Relaxed surfaces of LuGeHf2AsIr (Pmmn)

Miller indices refer to the conventional cell with roughly a = 3.8 Å, b = 4.0 Å, c = 15.7 Å. A slab's termination, or an adsorbate's site, needn't be the most stable one. Unless it was free, the lattice is the bulk crystal's, which may come from another functional.

A (001) slab with OH added as an adsorbate (8 As, 8 Ge, 1 H, 16 Hf, 8 Ir, 8 Lu and 1 O atoms), relaxed in RPBE with the first 24 atoms held:
50
Lattice="0 8.1006 0 -7.6885 -4.0503 0 0 0 28.2943" pbc="T T F"
As -6.727 -3.038 6.24
As -6.727 1.013 6.24
As -2.883 1.013 6.24
As -2.883 5.063 6.24
Lu -4.805 -1.013 6.596
Lu -4.805 3.038 6.596
Lu -0.961 3.038 6.596
Lu -0.961 7.088 6.596
Hf -6.727 -3.038 9.047
Hf -6.727 1.013 9.047
Hf -2.883 1.013 9.047
Hf -2.883 5.063 9.047
Ge -4.805 -1.013 9.466
Ge -4.805 3.038 9.466
Ge -0.961 3.038 9.466
Ge -0.961 7.088 9.466
Ir -4.805 1.013 11.217
Ir -0.961 1.013 11.217
Ir -4.805 5.063 11.217
Ir -0.961 5.063 11.217
Hf -6.727 -1.013 11.889
Hf -2.883 -1.013 11.889
Hf -6.727 3.038 11.889
Hf -2.883 3.038 11.889
Hf -4.805 1.013 13.902
Hf -0.955 1.013 13.907
Hf -4.81 5.064 13.907
Hf -0.961 5.063 13.902
Ir -6.727 -1.01 14.573
Ir -2.883 -1.012 14.582
Ir -6.727 3.036 14.573
Ir -2.883 3.038 14.582
Ge -6.727 1.014 16.336
Ge -2.892 1.014 16.331
Ge -2.874 5.064 16.331
Ge -6.727 -3.037 16.398
Hf -4.817 -1.031 16.735
Hf -0.948 3.02 16.735
Hf -4.817 3.058 16.735
Hf -0.949 7.108 16.735
Lu -6.727 1.015 19.202
Lu -2.873 1.015 19.205
Lu -2.892 5.066 19.204
As -4.789 -0.985 19.488
As -4.788 3.016 19.488
As -0.976 3.065 19.488
As -0.976 7.066 19.488
Lu -6.726 -3.034 19.92
O -6.723 -3.03 21.9
H -6.725 -2.996 22.86

A (001) slab with OH added as an adsorbate (8 As, 8 Ge, 1 H, 16 Hf, 8 Ir, 8 Lu and 1 O atoms), relaxed in RPBE with the first 24 atoms held:
50
Lattice="0 8.1006 0 -7.6885 -4.0503 0 0 0 28.2943" pbc="T T F"
As -6.727 -3.038 6.24
As -6.727 1.013 6.24
As -2.883 1.013 6.24
As -2.883 5.063 6.24
Lu -4.805 -1.013 6.596
Lu -4.805 3.038 6.596
Lu -0.961 3.038 6.596
Lu -0.961 7.088 6.596
Hf -6.727 -3.038 9.047
Hf -6.727 1.013 9.047
Hf -2.883 1.013 9.047
Hf -2.883 5.063 9.047
Ge -4.805 -1.013 9.466
Ge -4.805 3.038 9.466
Ge -0.961 3.038 9.466
Ge -0.961 7.088 9.466
Ir -4.805 1.013 11.217
Ir -0.961 1.013 11.217
Ir -4.805 5.063 11.217
Ir -0.961 5.063 11.217
Hf -6.727 -1.013 11.889
Hf -2.883 -1.013 11.889
Hf -6.727 3.038 11.889
Hf -2.883 3.038 11.889
Hf -4.797 1.011 13.905
Hf -0.961 1.013 13.904
Hf -4.813 5.061 13.905
Hf -0.961 5.059 13.897
Ir -6.66 -1.02 14.575
Ir -2.949 -1.008 14.576
Ir -6.662 3.042 14.576
Ir -2.95 3.03 14.575
Ge -6.716 1.01 16.303
Ge -2.895 5.061 16.303
Ge -6.702 -3.039 16.415
Ge -2.909 1.011 16.415
Hf -0.961 3.002 16.636
Hf -0.961 7.12 16.632
Hf -4.806 -1.015 16.799
Hf -4.805 3.036 16.799
Lu -6.651 1.012 19.151
Lu -2.96 5.063 19.151
As -0.961 3.206 19.283
As -0.961 6.92 19.29
Lu -6.91 -3.052 19.611
As -4.81 -1.019 19.607
Lu -2.701 0.998 19.611
As -4.801 3.032 19.607
O -0.961 1 21.183
H -0.961 1.822 21.704

A (001) slab (8 As, 8 Ge, 16 Hf, 8 Ir and 8 Lu atoms), relaxed in RPBE with the first 24 atoms held:
48
Lattice="0 8.1006 0 -7.6885 -4.0503 0 0 0 28.2943" pbc="T T F"
As -6.727 -3.038 6.24
As -6.727 1.013 6.24
As -2.883 1.013 6.24
As -2.883 5.063 6.24
Lu -4.805 -1.013 6.596
Lu -4.805 3.038 6.596
Lu -0.961 3.038 6.596
Lu -0.961 7.088 6.596
Hf -6.727 -3.038 9.047
Hf -6.727 1.013 9.047
Hf -2.883 1.013 9.047
Hf -2.883 5.063 9.047
Ge -4.805 -1.013 9.466
Ge -4.805 3.038 9.466
Ge -0.961 3.038 9.466
Ge -0.961 7.088 9.466
Ir -4.805 1.013 11.217
Ir -0.961 1.013 11.217
Ir -4.805 5.063 11.217
Ir -0.961 5.063 11.217
Hf -6.727 -1.013 11.889
Hf -2.883 -1.013 11.889
Hf -6.727 3.038 11.889
Hf -2.883 3.038 11.889
Hf -4.804 1.015 13.907
Hf -0.96 1.015 13.907
Hf -4.806 5.065 13.907
Hf -0.962 5.065 13.907
Ir -6.728 -1.01 14.574
Ir -2.883 -1.01 14.574
Ir -6.727 3.04 14.574
Ir -2.883 3.04 14.574
Ge -6.727 -3.035 16.33
Ge -6.727 1.015 16.332
Ge -2.883 1.015 16.332
Ge -2.883 5.066 16.332
Hf -4.805 -1.011 16.744
Hf -4.805 3.04 16.745
Hf -0.961 3.04 16.744
Hf -0.961 7.091 16.745
Lu -6.728 -3.036 19.195
Lu -6.728 1.014 19.195
Lu -2.883 1.014 19.196
Lu -2.883 5.065 19.196
As -4.806 -1.011 19.549
As -4.806 3.039 19.549
As -0.961 3.039 19.549
As -0.961 7.09 19.549
